Relaxed surfaces of SCl2O2 (Fdd2)

Miller indices refer to the conventional cell with roughly a = 15.6 Å, b = 9.9 Å, c = 5.5 Å. A slab's termination, or an adsorbate's site, needn't be the most stable one. Unless it was free, the lattice is the bulk crystal's, which may come from another functional.

A (511) slab (20 Cl, 20 O and 10 S atoms), relaxed in r2SCAN+rVV10 with the first 19 atoms held:
50
Lattice="5.7511 0 0 1.3139 14.3568 0 0 0 26.2547" pbc="T T F"
S 4.293 11.349 10.777
Cl 6.16 12.02 11.125
O 4.445 5.079 11.561
Cl 0.864 8.318 11.816
O 0.732 0.096 11.854
Cl 3.384 0.992 11.903
O 3.508 11.627 11.931
Cl 0.914 2.855 12.292
S 1.517 0.968 12.658
O 1.57 5.77 12.737
S 1.467 7.079 13.285
Cl 3.334 7.75 13.632
O 1.619 0.809 14.068
Cl 3.789 4.048 14.324
O 0.682 7.357 14.439
O 4.971 10.183 14.361
Cl 1.872 11.079 14.411
Cl 5.153 12.942 14.799
S 5.756 11.056 15.166
Cl 5.361 2.581 6.752
Cl 3.178 9.393 6.83
O 6.248 8.568 6.951
Cl 6.529 11.345 7.253
S 1.342 9.453 7.674
O 0.034 0 7.766
S 5.782 1.324 8.289
Cl 1.923 1.842 8.711
O 1.52 9.362 9.08
O 3.533 4.429 9.331
Cl 3.674 12.618 9.311
O 4.961 1.704 9.385
Cl 6.211 5.271 9.394
Cl 3.767 7.169 9.825
S 4.333 5.268 10.158
O 4.386 10.054 10.195
O 4.542 1.487 15.144
S 4.414 2.766 15.757
Cl 0.516 3.457 16.124
O 2.215 5.99 16.587
O 5.865 10.893 16.572
O 3.618 2.977 16.914
Cl 2.245 14.23 16.924
Cl 4.889 6.618 17.108
Cl 2.553 8.652 17.396
O 3.05 11.61 17.473
S 2.931 6.683 17.608
S 2.879 12.807 18.22
Cl 4.711 13.498 18.696
O 2.804 6.347 18.979
O 2.06 12.877 19.378

A (311) slab (16 Cl, 16 O and 8 S atoms), relaxed in r2SCAN+rVV10 with the first 18 atoms held:
40
Lattice="5.7511 0 0 -1.5121 10.3943 0 0 0 27.9897" pbc="T T F"
O 0.058 9.772 11.773
S 1.467 0.78 11.989
Cl -0.598 6.835 12.044
Cl 1.872 4.933 12.116
Cl 3.334 1.515 12.164
O 4.971 4.052 12.284
S 0.005 5.093 12.855
O 0.682 1.328 13.041
Cl 2.277 8.484 13.728
O 0.107 5.279 14.262
O 2.983 6.233 15.237
Cl 2.327 3.297 15.508
S 2.88 7.636 15.453
Cl 4.797 1.395 15.58
Cl -1.004 8.371 15.628
O 2.145 0.513 15.748
S 2.93 1.554 16.319
O 2.095 8.184 16.505
Cl 3.868 4.932 6.688
O 1.916 7.636 8.111
S 4.177 4.368 8.612
Cl -1.156 8.309 8.623
O 4.094 2.949 8.659
Cl 2.224 10.322 8.82
Cl 0.344 4.903 8.869
S 2.627 8.364 9.107
O 3.368 5.201 9.432
Cl 0.859 1.641 10.25
O 2.506 8.085 10.493
Cl -0.438 5.029 17.201
O 3.035 1.739 17.72
O 0.179 2.664 18.552
S 0.125 4.046 18.884
O 3.66 7.393 18.894
Cl 2.009 4.705 19.116
Cl 4.092 10.155 19.097
Cl 0.599 8.026 19.339
S 4.386 8.267 19.755
O -0.66 4.549 19.956
O 4.217 8.256 21.162
